Relaxed structures from a DFT study of F on O's site next to N on O's site in ZrO2 (P21/c)

They can include metastable forms and reference structures, such as a clean host or a free molecule. Learned potentials proposed many of the starting structures, and made any amorphous part.

A periodic cell (FNO94Zr48, charge +3, net moment 1 μB), relaxed in HSE06:
144
Lattice="-4.2653 -10.3944 -5.2491 4.2653 -10.3944 5.2491 -11.1837 5.1972 5.2491" pbc="T T T"
Zr -3.332 -10.159 -3.721
O -4.92 -9.042 -2.78
O -4.493 -11.72 -2.505
O -4.47 -6.52 -2.524
O -7.67 -9.362 -2.045
O -2.615 -14.701 -1.84
O -2.606 -9.494 -1.849
O -2.606 -4.258 -1.845
Zr -6.046 -10.598 -1.553
Zr -6.082 -5.469 -1.539
Zr -3.811 -13.209 -1.087
Zr -8.961 -8.023 -1.11
Zr -3.805 -8.014 -1.099
O -2.117 -17.32 -0.793
O -2.111 -12.101 -0.783
O -7.284 -12.013 -0.771
O -12.412 -6.889 -0.783
O -2.111 -6.878 -0.778
O -7.288 -6.875 -0.748
O -0.126 -19.488 -0.127
O -5.383 -14.331 -0.115
O -0.21 -14.317 -0.128
O -10.526 -9.128 -0.12
O -5.362 -9.137 -0.138
O -0.241 -9.139 -0.137
O -5.406 -3.968 -0.138
O -10.527 -3.927 -0.122
O -0.243 -3.916 -0.108
O -4.912 -11.664 0.118
O -10.069 -6.469 0.121
O -4.934 -6.48 0.111
O -8.15 -8.776 0.711
O -3.055 -3.492 0.739
O -3.038 -13.924 0.782
O -3.02 -8.705 0.774
O -13.309 -3.481 0.797
O -8.193 -3.527 0.765
Zr -1.228 -17.928 1.086
Zr -1.366 -12.797 1.086
Zr -6.481 -12.749 1.099
Zr -11.628 -7.585 1.095
Zr -6.497 -7.585 1.1
Zr -1.354 -7.558 1.077
Zr -11.614 -2.371 1.114
Zr -6.538 -2.398 1.098
Zr -1.333 -2.438 1.169
Zr 0.842 -10.255 1.425
Zr -4.266 -15.373 1.539
Zr 0.932 -15.344 1.528
Zr -9.39 -10.184 1.522
Zr -4.233 -10.176 1.519
Zr -9.404 -4.991 1.534
Zr -4.269 -4.982 1.515
Zr 0.91 -4.973 1.518
Zr -4.328 0.113 1.564
O -2.599 -16.634 1.837
O -2.505 -11.278 1.841
O -12.853 -6.108 1.832
O -2.572 -6.091 1.836
O -2.58 -0.969 1.826
O -7.709 -11.324 1.878
O -7.724 -6.148 1.883
O -7.702 -0.913 1.852
O -5.817 -14.253 2.505
O -0.696 -14.275 2.502
O -10.965 -9.079 2.5
O -5.79 -9.061 2.505
O -0.501 -9.054 2.526
O -10.964 -3.871 2.506
O -5.83 -3.85 2.503
O -0.679 -3.848 2.517
O -5.838 1.306 2.522
O -5.378 -16.936 2.748
O -10.519 -11.741 2.742
O -5.345 -11.718 2.74
O -0.18 -11.734 2.749
O -10.521 -6.543 2.741
O -5.363 -6.519 2.746
O -0.269 -6.477 2.725
O -5.356 -1.312 2.735
O -10.512 -1.337 2.756
O -8.633 -14.681 3.396
O -3.478 -14.701 3.381
O -3.439 -9.466 3.402
O -8.602 -9.446 3.387
O -8.637 -4.281 3.419
O -3.491 -4.251 3.381
O -8.647 0.884 3.419
Zr -6.929 -15.811 3.736
Zr -12.086 -10.598 3.706
Zr -6.908 -10.594 3.722
Zr -1.779 -10.617 3.731
Zr -12.097 -5.421 3.698
Zr -6.936 -5.407 3.729
Zr -1.847 -5.376 3.727
Zr -12.083 -0.208 3.723
Zr -6.959 -0.222 3.744
Zr 0.343 -13.288 4.129
Zr -9.763 -13.172 4.144
Zr -4.697 -13.217 4.138
Zr -9.826 -8.016 4.138
Zr -4.689 -8.007 4.146
Zr 0.33 -7.84 4.129
Zr -9.852 -2.819 4.158
Zr -4.7 -2.798 4.162
Zr -9.82 2.354 4.154
F 2.177 -12.153 4.417
N 1.669 -9.53 4.362
O -2.979 -12.096 4.451
O -8.118 -12.048 4.492
O -2.98 -6.891 4.475
O -8.153 -1.716 4.491
O -8.184 -6.813 4.554
O -6.276 -9.095 5.14
O -6.259 -3.919 5.14
O -1.059 -9.12 5.178
O -10.973 -6.463 5.349
O -0.658 -11.701 5.353
O -10.951 -11.637 5.37
O -5.781 -11.647 5.366
O -5.806 -6.452 5.368
O -0.658 -6.474 5.386
O -10.96 -1.261 5.371
O -5.817 -1.264 5.365
O -11.017 3.935 5.353
O 1.502 -9.081 5.636
O -9.077 -8.652 6.05
O -3.93 -8.707 6.035
O -3.905 -3.502 6.004
O -9.081 1.698 6.033
O -9.116 -3.514 6.138
Zr -2.253 -7.594 6.375
Zr -7.378 -7.547 6.363
Zr -7.388 -2.386 6.352
Zr -5.093 -4.97 6.745
Zr -5.146 -10.175 6.772
O -8.573 -11.276 7.097
O -3.423 -6.092 7.085
O -8.589 -0.9 7.09
O -8.622 -6.002 7.27
O -6.71 -9.055 7.76
O -6.713 -3.891 7.773
O -6.203 -6.551 7.981
Zr -7.597 -5.366 8.989

A periodic cell (FNO94Zr48), relaxed in HSE06:
144
Lattice="-4.2653 -10.3944 -5.2491 4.2653 -10.3944 5.2491 -11.1837 5.1972 5.2491" pbc="T T T"
Zr -3.396 -10.205 -3.776
O -4.946 -9.074 -2.766
O -4.482 -11.738 -2.481
O -4.483 -6.541 -2.511
O -2.603 -14.703 -1.828
O -7.762 -9.506 -1.841
O -2.614 -9.504 -1.83
O -2.612 -4.254 -1.848
Zr -6.049 -10.609 -1.533
Zr -6.079 -5.454 -1.537
Zr -3.803 -13.22 -1.085
Zr -8.971 -8.025 -1.099
Zr -3.801 -8.026 -1.112
O -2.099 -17.294 -0.794
O -7.249 -12.088 -0.793
O -2.1 -12.1 -0.787
O -12.4 -6.9 -0.796
O -7.26 -6.919 -0.792
O -2.107 -6.889 -0.785
O -0.22 -19.444 -0.146
O -5.38 -14.332 -0.117
O -0.233 -14.313 -0.119
O -10.534 -9.128 -0.118
O -5.376 -9.131 -0.129
O -0.229 -9.129 -0.117
O -5.42 -3.951 -0.131
O -0.261 -3.962 -0.1
O -10.533 -3.932 -0.118
O -4.921 -11.658 0.128
O -10.072 -6.463 0.121
O -4.925 -6.46 0.114
O -3.057 -3.485 0.728
O -3.053 -13.889 0.799
O -8.195 -8.699 0.784
O -3.05 -8.687 0.792
O -13.34 -3.498 0.779
O -8.208 -3.49 0.794
Zr -1.334 -17.97 1.091
Zr -6.489 -12.766 1.1
Zr -1.347 -12.769 1.09
Zr -11.652 -7.574 1.097
Zr -6.487 -7.576 1.096
Zr -1.336 -7.583 1.1
Zr -11.644 -2.376 1.107
Zr -6.512 -2.37 1.112
Zr -1.287 -2.393 1.149
Zr -4.262 -15.375 1.529
Zr 0.904 -15.363 1.519
Zr -9.398 -10.171 1.527
Zr -4.249 -10.173 1.522
Zr 0.911 -10.188 1.541
Zr -9.406 -4.98 1.527
Zr -4.231 -4.971 1.518
Zr 0.909 -4.988 1.525
Zr -4.248 0.21 1.527
O -2.556 -16.494 1.831
O -7.694 -11.293 1.843
O -2.543 -11.283 1.831
O -12.846 -6.091 1.83
O -7.694 -6.096 1.83
O -2.534 -6.088 1.833
O -7.706 -0.89 1.835
O -2.548 -0.911 1.814
O -0.702 -14.279 2.505
O -5.824 -14.25 2.506
O -10.97 -9.059 2.505
O -5.818 -9.056 2.502
O -0.659 -9.073 2.506
O -10.97 -3.86 2.509
O -5.812 -3.859 2.493
O -0.654 -3.865 2.521
O -5.826 1.333 2.505
O -5.365 -16.928 2.748
O -0.228 -11.757 2.749
O -10.509 -11.729 2.74
O -10.518 -6.527 2.745
O -5.357 -6.528 2.734
O -0.214 -6.539 2.749
O -5.376 -1.328 2.743
O -5.361 -11.722 2.751
O -10.526 -1.329 2.756
O -8.633 -14.685 3.398
O -3.507 -14.708 3.421
O -8.634 -9.485 3.409
O -3.491 -9.498 3.415
O 1.662 -9.528 3.444
O -8.636 -4.295 3.408
O -3.476 -4.286 3.395
O -8.659 0.891 3.424
Zr -6.936 -15.812 3.726
Zr -12.077 -10.611 3.724
Zr -6.924 -10.602 3.727
Zr -1.791 -10.612 3.723
Zr -12.097 -5.408 3.717
Zr -6.928 -5.411 3.71
Zr -1.78 -5.423 3.727
Zr -12.09 -0.215 3.731
Zr -6.959 -0.202 3.724
Zr 0.327 -13.283 4.134
Zr -9.843 -8.007 4.148
Zr -4.692 -8.009 4.147
Zr -4.689 -2.805 4.139
Zr -9.81 -13.188 4.15
Zr -4.7 -13.211 4.154
Zr 0.468 -8.026 4.156
Zr -9.848 -2.823 4.155
Zr -9.898 2.44 4.183
F 2.036 -12.048 4.419
O -8.127 -12.074 4.472
O -2.985 -12.104 4.456
O -8.143 -6.876 4.467
O -2.984 -6.899 4.454
O -8.139 -1.709 4.464
O -6.263 -9.12 5.132
O -1.113 -9.14 5.13
O -6.255 -3.928 5.119
O -5.798 -6.455 5.342
N -11.064 3.939 5.311
O -5.805 -11.652 5.38
O -0.661 -11.678 5.366
O -10.949 -11.631 5.364
O -10.954 -6.457 5.376
O -0.656 -6.467 5.371
O -10.949 -1.278 5.375
O -5.806 -1.26 5.367
O -9.077 -8.697 6.023
O -3.936 -8.684 6.04
O 1.215 -8.69 6.044
O -9.07 -3.518 6.045
O -3.924 -3.486 6.021
O -9.093 1.703 6.047
Zr -7.371 -7.569 6.338
Zr -2.222 -7.582 6.348
Zr -7.37 -2.374 6.336
Zr -5.109 -4.98 6.749
Zr -5.143 -10.155 6.798
O -8.588 -11.288 7.093
O -8.589 -6.136 7.138
O -3.408 -6.08 7.068
O -8.571 -0.901 7.082
O -6.692 -3.867 7.748
O -6.728 -9.037 7.768
O -6.209 -6.511 7.932
Zr -7.714 -5.338 8.942

A periodic cell (FNO94Zr48, charge -1, net moment 1 μB), relaxed in HSE06:
144
Lattice="-4.2653 -10.3944 -5.2491 4.2653 -10.3944 5.2491 -11.1837 5.1972 5.2491" pbc="T T T"
Zr -3.399 -10.205 -3.777
O -4.95 -9.075 -2.765
O -4.486 -11.741 -2.484
O -4.451 -6.549 -2.527
O -2.564 -4.269 -1.896
O -2.604 -14.705 -1.83
O -7.762 -9.511 -1.839
O -2.617 -9.512 -1.833
Zr -6.05 -10.612 -1.535
Zr -6.01 -5.413 -1.522
Zr -3.803 -13.222 -1.085
Zr -8.947 -8.013 -1.1
Zr -3.802 -8.026 -1.114
O -2.099 -17.296 -0.799
O -7.248 -12.094 -0.797
O -2.1 -12.1 -0.791
O -12.401 -6.9 -0.798
O -7.241 -6.919 -0.79
O -2.098 -6.904 -0.793
O -0.226 -19.452 -0.144
O -5.38 -14.332 -0.119
O -0.226 -14.314 -0.132
O -10.528 -9.124 -0.122
O -5.376 -9.142 -0.131
O -0.232 -9.137 -0.118
O -0.261 -3.965 -0.102
O -10.544 -3.935 -0.125
O -5.572 -3.913 -0.042
O -4.921 -11.664 0.125
O -10.069 -6.459 0.118
O -4.91 -6.494 0.123
O -3.072 -3.488 0.744
O -3.052 -13.889 0.792
O -8.197 -8.696 0.786
O -3.045 -8.695 0.787
O -13.344 -3.5 0.776
O -8.251 -3.454 0.821
Zr -1.337 -17.963 1.098
Zr -6.486 -12.772 1.098
Zr -1.34 -12.767 1.095
Zr -11.649 -7.574 1.091
Zr -6.489 -7.565 1.09
Zr -1.34 -7.581 1.097
Zr -11.636 -2.382 1.098
Zr -6.503 -2.367 1.12
Zr -1.294 -2.396 1.139
Zr -4.243 -15.374 1.541
Zr 0.916 -15.365 1.515
Zr -9.398 -10.173 1.519
Zr -4.251 -10.173 1.521
Zr 0.9 -10.2 1.546
Zr -9.406 -4.973 1.527
Zr -4.251 -4.974 1.501
Zr 0.905 -4.989 1.521
Zr -4.254 0.211 1.52
O -2.544 -16.494 1.834
O -7.693 -11.293 1.832
O -2.558 -11.292 1.833
O -12.846 -6.093 1.824
O -7.7 -6.086 1.834
O -2.539 -6.093 1.83
O -7.712 -0.871 1.847
O -2.548 -0.908 1.804
O -5.828 -14.255 2.503
O -0.719 -14.287 2.47
O -10.971 -9.062 2.497
O -5.821 -9.059 2.498
O -0.66 -9.068 2.505
O -10.977 -3.863 2.508
O -5.822 -3.858 2.534
O -0.657 -3.865 2.517
O -5.824 1.337 2.501
O -5.362 -16.926 2.747
O -0.243 -11.759 2.734
O -10.511 -11.732 2.735
O -5.366 -11.726 2.748
O -10.521 -6.531 2.738
O -5.365 -6.53 2.736
O -0.214 -6.536 2.749
O -10.518 -1.335 2.75
O -5.372 -1.327 2.748
O -8.638 -14.691 3.399
O -3.499 -14.686 3.418
O -8.637 -9.493 3.403
O -3.49 -9.492 3.41
O -8.648 -4.303 3.423
O -3.477 -4.286 3.395
O -8.659 0.895 3.433
O 1.65 -9.543 3.457
Zr -6.933 -15.812 3.722
Zr -12.076 -10.611 3.722
Zr -6.924 -10.605 3.722
Zr -1.786 -10.623 3.722
Zr -12.099 -5.411 3.713
Zr -6.929 -5.407 3.714
Zr -1.787 -5.421 3.723
Zr -12.099 -0.211 3.712
Zr -6.96 -0.199 3.724
Zr -9.842 -8.009 4.14
Zr -4.692 -8.012 4.142
Zr -4.692 -2.812 4.143
Zr 0.294 -13.35 4.166
Zr -9.819 -13.192 4.151
Zr -4.691 -13.214 4.156
Zr 0.464 -8.024 4.156
Zr -9.854 -2.822 4.158
Zr -9.9 2.438 4.182
F 2.061 -12.1 4.397
O -8.127 -12.086 4.455
O -2.999 -12.083 4.466
O -8.14 -6.884 4.459
O -2.986 -6.896 4.454
O -8.139 -1.713 4.465
O -6.264 -9.117 5.123
O -1.118 -9.13 5.125
O -6.262 -3.929 5.138
O -5.8 -6.453 5.344
N -11.061 3.938 5.315
O -0.671 -11.655 5.368
O -10.948 -11.636 5.354
O -5.815 -11.642 5.374
O -10.947 -6.461 5.367
O -0.655 -6.465 5.372
O -10.946 -1.282 5.379
O -5.809 -1.261 5.368
O -9.07 -8.697 6.005
O -3.937 -8.679 6.038
O 1.208 -8.683 6.047
O -3.926 -3.489 6.025
O -9.093 1.703 6.047
O -9.081 -3.512 6.058
Zr -7.372 -7.57 6.334
Zr -2.219 -7.58 6.346
Zr -7.376 -2.378 6.338
Zr -5.141 -10.157 6.796
Zr -5.115 -4.982 6.756
O -8.573 -11.294 7.063
O -8.584 -6.127 7.125
O -3.411 -6.082 7.068
O -8.572 -0.897 7.079
O -6.714 -9.035 7.759
O -6.701 -3.87 7.757
O -6.213 -6.512 7.936
Zr -7.727 -5.351 8.95

A periodic cell (FNO94Zr48, charge +3, net moment 1 μB), relaxed in DD-r2SCAN (20.6% exact exchange):
144
Lattice="-4.2734 -10.3983 -5.2344 4.2734 -10.3983 5.2344 -11.1317 5.1992 5.2344" pbc="T T T"
Zr -3.339 -10.168 -3.71
O -4.924 -9.043 -2.767
O -4.481 -11.725 -2.504
O -4.462 -6.523 -2.522
O -7.663 -9.373 -2.027
O -2.634 -14.732 -1.813
O -2.625 -9.521 -1.822
O -2.62 -4.278 -1.824
Zr -6.032 -10.596 -1.549
Zr -6.069 -5.464 -1.533
Zr -3.806 -13.209 -1.085
Zr -8.942 -8.019 -1.105
Zr -3.8 -8.011 -1.097
O -2.097 -17.352 -0.817
O -2.091 -12.129 -0.802
O -7.255 -12.034 -0.783
O -12.361 -6.918 -0.803
O -7.257 -6.893 -0.76
O -2.091 -6.903 -0.796
O -0.134 -19.5 -0.122
O -5.377 -14.337 -0.109
O -0.219 -14.325 -0.121
O -10.505 -9.133 -0.113
O -5.355 -9.14 -0.132
O -0.248 -9.143 -0.128
O -5.397 -3.968 -0.131
O -10.505 -3.93 -0.115
O -0.251 -3.92 -0.103
O -4.891 -11.665 0.112
O -10.034 -6.469 0.116
O -4.912 -6.478 0.105
O -8.139 -8.761 0.726
O -3.043 -13.907 0.799
O -3.027 -8.683 0.793
O -13.289 -3.456 0.817
O -8.182 -3.506 0.782
O -3.056 -3.475 0.751
Zr -1.221 -17.943 1.08
Zr -6.458 -12.758 1.098
Zr -1.356 -12.806 1.083
Zr -11.59 -7.592 1.094
Zr -6.472 -7.592 1.098
Zr -1.345 -7.566 1.075
Zr -11.577 -2.377 1.111
Zr -6.513 -2.402 1.097
Zr -1.325 -2.441 1.166
Zr 0.843 -10.26 1.424
Zr -4.252 -15.383 1.535
Zr 0.933 -15.355 1.522
Zr -9.36 -10.193 1.519
Zr -4.216 -10.184 1.514
Zr -9.373 -4.997 1.53
Zr -4.252 -4.988 1.511
Zr 0.911 -4.979 1.513
Zr -4.308 0.115 1.557
O -2.577 -16.626 1.815
O -2.472 -11.257 1.816
O -12.79 -6.083 1.805
O -2.541 -6.071 1.813
O -2.553 -0.952 1.806
O -7.657 -0.889 1.828
O -7.665 -11.306 1.858
O -7.682 -6.131 1.863
O -5.799 -14.255 2.505
O -0.692 -14.277 2.501
O -10.932 -9.079 2.5
O -5.772 -9.062 2.503
O -0.503 -9.059 2.526
O -10.932 -3.869 2.506
O -5.811 -3.849 2.501
O -0.675 -3.848 2.517
O -5.818 1.309 2.52
O -5.345 -16.943 2.735
O -10.472 -11.747 2.731
O -5.312 -11.723 2.727
O -0.159 -11.739 2.74
O -10.474 -6.547 2.73
O -5.33 -6.523 2.734
O -0.25 -6.482 2.71
O -10.465 -1.339 2.742
O -5.327 -1.316 2.727
O -8.616 -14.714 3.41
O -3.471 -14.725 3.388
O -8.581 -9.47 3.399
O -3.435 -9.493 3.414
O -8.617 -4.304 3.43
O -3.484 -4.274 3.392
O -8.63 0.858 3.434
Zr -6.894 -15.81 3.726
Zr -12.037 -10.597 3.695
Zr -6.873 -10.592 3.713
Zr -1.759 -10.613 3.722
Zr -12.047 -5.417 3.689
Zr -6.901 -5.403 3.72
Zr -1.824 -5.374 3.717
Zr -12.033 -0.202 3.712
Zr -6.925 -0.218 3.736
Zr 0.357 -13.286 4.12
Zr -9.723 -13.173 4.132
Zr -4.668 -13.216 4.127
Zr -9.786 -8.014 4.128
Zr -4.662 -8.004 4.136
Zr 0.347 -7.842 4.113
Zr -9.811 -2.814 4.146
Zr -9.778 2.36 4.143
Zr -4.673 -2.793 4.151
F 2.204 -12.176 4.389
O -2.936 -12.122 4.419
N 1.667 -9.555 4.366
O -2.937 -6.917 4.442
O -8.06 -12.079 4.459
O -8.131 -6.833 4.527
O -8.096 -1.741 4.46
O -6.247 -9.099 5.131
O -6.229 -3.922 5.131
O -1.043 -9.122 5.167
O -0.628 -11.699 5.335
O -10.895 -11.642 5.349
O -5.737 -11.648 5.346
O -10.916 -6.463 5.329
O -5.763 -6.452 5.349
O -5.774 -1.261 5.347
O -10.958 3.936 5.333
O -0.627 -6.473 5.364
O -10.901 -1.258 5.35
O 1.507 -9.071 5.635
O -3.915 -8.684 6.041
O -3.889 -3.478 6.01
O -9.053 1.728 6.04
O -9.047 -8.634 6.053
O -9.081 -3.495 6.143
Zr -7.333 -7.556 6.347
Zr -7.342 -2.391 6.336
Zr -2.221 -7.6 6.358
Zr -5.054 -4.975 6.726
Zr -5.107 -10.183 6.754
O -3.367 -6.067 7.044
O -8.518 -0.872 7.047
O -8.505 -11.256 7.056
O -8.563 -5.995 7.242
O -6.668 -9.055 7.745
O -6.669 -3.888 7.756
O -6.15 -6.553 7.955
Zr -7.542 -5.369 8.966

A periodic cell (FNO94Zr48), relaxed in DD-r2SCAN (20.6% exact exchange):
144
Lattice="-4.2734 -10.3983 -5.2344 4.2734 -10.3983 5.2344 -11.1317 5.1992 5.2344" pbc="T T T"
Zr -3.4 -10.214 -3.763
O -4.949 -9.075 -2.75
O -4.472 -11.744 -2.477
O -4.471 -6.545 -2.509
O -2.619 -14.734 -1.801
O -7.764 -9.535 -1.814
O -2.63 -9.532 -1.801
O -2.624 -4.276 -1.825
Zr -6.036 -10.609 -1.527
Zr -6.065 -5.451 -1.531
Zr -3.797 -13.221 -1.081
Zr -8.95 -8.024 -1.095
Zr -3.796 -8.024 -1.107
O -2.078 -17.326 -0.812
O -7.212 -12.118 -0.81
O -2.079 -12.13 -0.804
O -12.349 -6.928 -0.814
O -7.222 -6.948 -0.811
O -2.087 -6.914 -0.801
O -0.226 -19.455 -0.139
O -5.372 -14.341 -0.109
O -0.239 -14.322 -0.111
O -10.51 -9.136 -0.11
O -5.368 -9.137 -0.121
O -0.235 -9.136 -0.109
O -5.411 -3.955 -0.122
O -0.266 -3.966 -0.095
O -10.51 -3.937 -0.11
O -4.898 -11.661 0.123
O -10.034 -6.465 0.116
O -4.902 -6.461 0.109
O -3.058 -3.469 0.744
O -3.059 -13.87 0.819
O -8.185 -8.678 0.804
O -3.055 -8.666 0.813
O -13.315 -3.477 0.798
O -8.198 -3.467 0.815
Zr -1.324 -17.983 1.09
Zr -6.464 -12.777 1.098
Zr -1.337 -12.78 1.088
Zr -11.612 -7.583 1.096
Zr -6.461 -7.586 1.094
Zr -1.326 -7.592 1.098
Zr -11.604 -2.384 1.105
Zr -6.488 -2.377 1.111
Zr -1.279 -2.399 1.146
Zr -4.245 -15.386 1.526
Zr 0.907 -15.375 1.515
Zr -9.366 -10.182 1.523
Zr -4.231 -10.183 1.519
Zr 0.913 -10.199 1.538
Zr -9.374 -4.989 1.524
Zr -4.214 -4.98 1.515
Zr 0.911 -4.996 1.521
Zr -4.231 0.204 1.524
O -2.522 -16.475 1.806
O -7.646 -11.274 1.818
O -2.508 -11.263 1.806
O -12.784 -6.071 1.807
O -7.646 -6.074 1.804
O -2.501 -6.068 1.809
O -7.657 -0.866 1.809
O -2.519 -0.892 1.791
O -5.805 -14.254 2.506
O -0.697 -14.283 2.505
O -10.936 -9.062 2.506
O -5.798 -9.058 2.502
O -0.654 -9.075 2.508
O -10.936 -3.861 2.509
O -5.791 -3.859 2.493
O -0.649 -3.865 2.521
O -5.807 1.335 2.506
O -5.33 -16.938 2.735
O -0.208 -11.765 2.737
O -10.46 -11.736 2.727
O -5.326 -11.729 2.738
O -10.468 -6.533 2.732
O -5.323 -6.534 2.721
O -0.194 -6.545 2.736
O -10.476 -1.333 2.743
O -5.342 -1.332 2.731
O -8.612 -14.717 3.41
O -3.501 -14.739 3.434
O -8.612 -9.514 3.42
O -3.484 -9.528 3.429
O -8.615 -4.322 3.42
O -3.469 -4.312 3.407
O -8.639 0.864 3.437
O 1.652 -9.561 3.461
Zr -6.899 -15.813 3.717
Zr -12.027 -10.611 3.715
Zr -6.888 -10.602 3.717
Zr -1.769 -10.612 3.715
Zr -12.046 -5.406 3.708
Zr -6.891 -5.409 3.701
Zr -1.758 -5.421 3.717
Zr -12.038 -0.211 3.721
Zr -6.922 -0.199 3.716
Zr 0.341 -13.284 4.125
Zr -9.769 -13.19 4.139
Zr -4.671 -13.211 4.144
Zr -9.8 -8.007 4.137
Zr -4.662 -8.009 4.136
Zr 0.482 -8.025 4.146
Zr -9.804 -2.821 4.144
Zr -4.661 -2.802 4.13
Zr -9.851 2.444 4.169
O -8.067 -12.106 4.439
O -2.939 -12.135 4.423
F 2.069 -12.084 4.386
O -8.085 -6.904 4.435
O -2.939 -6.928 4.422
O -8.079 -1.736 4.431
O -6.231 -9.127 5.123
O -1.097 -9.146 5.124
O -6.224 -3.933 5.112
O -0.629 -11.68 5.347
O -10.888 -11.635 5.343
O -5.753 -6.456 5.322
O -5.76 -1.26 5.347
N -11.005 3.941 5.295
O -5.759 -11.655 5.36
O -10.894 -6.458 5.356
O -0.625 -6.469 5.351
O -10.889 -1.277 5.355
O -9.043 -8.68 6.025
O -3.918 -8.663 6.045
O -3.907 -3.463 6.028
O 1.218 -8.669 6.051
O -9.037 -3.498 6.051
O -9.059 1.725 6.052
Zr -7.323 -7.578 6.321
Zr -2.189 -7.591 6.332
Zr -7.322 -2.382 6.32
Zr -5.069 -4.988 6.731
Zr -5.103 -10.166 6.778
O -3.352 -6.059 7.029
O -8.502 -0.879 7.042
O -8.518 -11.271 7.054
O -8.522 -6.119 7.101
O -6.649 -3.867 7.732
O -6.684 -9.04 7.752
O -6.155 -6.518 7.906
Zr -7.66 -5.34 8.923

A periodic cell (FNO94Zr48, charge -1, net moment 1 μB), relaxed in DD-r2SCAN (20.6% exact exchange):
144
Lattice="-4.2734 -10.3983 -5.2344 4.2734 -10.3983 5.2344 -11.1317 5.1992 5.2344" pbc="T T T"
Zr -3.405 -10.215 -3.763
O -4.954 -9.077 -2.749
O -4.477 -11.747 -2.48
O -4.439 -6.553 -2.522
O -2.566 -4.285 -1.884
O -2.621 -14.736 -1.804
O -7.764 -9.54 -1.812
O -2.634 -9.54 -1.805
Zr -6.038 -10.613 -1.528
Zr -5.994 -5.409 -1.515
Zr -3.798 -13.223 -1.082
Zr -8.926 -8.011 -1.096
Zr -3.796 -8.024 -1.108
O -2.078 -17.33 -0.817
O -7.212 -12.125 -0.813
O -2.08 -12.13 -0.81
O -12.349 -6.93 -0.816
O -7.203 -6.946 -0.809
O -2.079 -6.927 -0.809
O -0.233 -19.464 -0.136
O -5.373 -14.341 -0.111
O -0.232 -14.324 -0.126
O -10.504 -9.131 -0.115
O -5.369 -9.147 -0.122
O -0.239 -9.144 -0.11
O -0.265 -3.969 -0.097
O -10.519 -3.941 -0.117
O -5.567 -3.922 -0.028
O -4.9 -11.667 0.12
O -10.032 -6.461 0.112
O -4.887 -6.493 0.121
O -3.059 -13.87 0.81
O -8.188 -8.674 0.806
O -3.05 -8.676 0.807
O -13.319 -3.48 0.795
O -3.072 -3.479 0.76
O -8.243 -3.431 0.843
Zr -1.328 -17.976 1.097
Zr -6.461 -12.784 1.097
Zr -1.331 -12.778 1.092
Zr -11.61 -7.584 1.089
Zr -6.464 -7.576 1.089
Zr -1.33 -7.589 1.096
Zr -11.597 -2.39 1.095
Zr -6.482 -2.373 1.122
Zr -1.288 -2.402 1.136
Zr -4.225 -15.386 1.538
Zr 0.92 -15.375 1.509
Zr -9.366 -10.183 1.515
Zr -4.234 -10.183 1.518
Zr 0.9 -10.212 1.544
Zr -9.373 -4.982 1.524
Zr -4.235 -4.982 1.504
Zr 0.906 -4.997 1.517
Zr -4.238 0.204 1.517
O -2.512 -16.477 1.809
O -7.645 -11.272 1.806
O -2.527 -11.273 1.808
O -12.784 -6.072 1.8
O -7.65 -6.064 1.807
O -2.509 -6.075 1.809
O -2.522 -0.891 1.782
O -7.664 -0.846 1.823
O -5.808 -14.259 2.504
O -0.715 -14.29 2.464
O -10.937 -9.065 2.496
O -5.801 -9.061 2.499
O -0.656 -9.07 2.507
O -10.942 -3.864 2.509
O -5.802 -3.856 2.537
O -0.653 -3.866 2.516
O -5.805 1.339 2.503
O -5.329 -16.936 2.734
O -0.226 -11.766 2.721
O -10.462 -11.74 2.723
O -5.332 -11.734 2.735
O -10.472 -6.537 2.724
O -5.332 -6.535 2.725
O -0.195 -6.542 2.736
O -10.469 -1.34 2.737
O -5.34 -1.33 2.739
O -8.618 -14.724 3.413
O -3.491 -14.717 3.431
O -8.616 -9.523 3.413
O -3.483 -9.521 3.423
O -8.627 -4.332 3.436
O -3.472 -4.313 3.41
O -8.64 0.867 3.447
O 1.638 -9.577 3.474
Zr -6.898 -15.814 3.713
Zr -12.026 -10.612 3.713
Zr -6.889 -10.606 3.713
Zr -1.764 -10.625 3.715
Zr -12.048 -5.409 3.704
Zr -6.893 -5.405 3.707
Zr -1.764 -5.419 3.714
Zr -12.046 -0.207 3.701
Zr -6.924 -0.196 3.717
Zr -9.777 -13.195 4.14
Zr -4.663 -13.215 4.146
Zr -9.799 -8.009 4.127
Zr -4.663 -8.012 4.132
Zr 0.477 -8.024 4.146
Zr -9.81 -2.82 4.148
Zr -4.665 -2.808 4.135
Zr 0.307 -13.355 4.157
Zr -9.853 2.44 4.169
O -8.067 -12.119 4.421
O -2.958 -12.113 4.436
F 2.092 -12.137 4.367
O -8.081 -6.912 4.426
O -2.942 -6.924 4.424
O -8.079 -1.742 4.433
O -6.232 -9.125 5.115
O -1.102 -9.136 5.119
O -6.232 -3.935 5.132
O -10.889 -11.64 5.334
O -10.888 -6.462 5.345
O -5.756 -6.455 5.326
O -5.765 -1.261 5.349
N -11.004 3.939 5.299
O -0.645 -11.658 5.352
O -5.77 -11.646 5.354
O -0.623 -6.467 5.352
O -10.886 -1.282 5.359
O -9.036 -8.68 6.003
O -3.92 -8.659 6.044
O -3.911 -3.466 6.033
O 1.212 -8.664 6.053
O -9.049 -3.493 6.065
O -9.059 1.725 6.053
Zr -7.325 -7.58 6.317
Zr -2.187 -7.589 6.33
Zr -7.33 -2.387 6.324
Zr -5.076 -4.99 6.74
Zr -5.102 -10.168 6.777
O -8.502 -11.279 7.022
O -3.356 -6.061 7.029
O -8.502 -0.874 7.039
O -8.519 -6.111 7.089
O -6.669 -9.038 7.742
O -6.659 -3.87 7.743
O -6.161 -6.52 7.911
Zr -7.676 -5.353 8.931
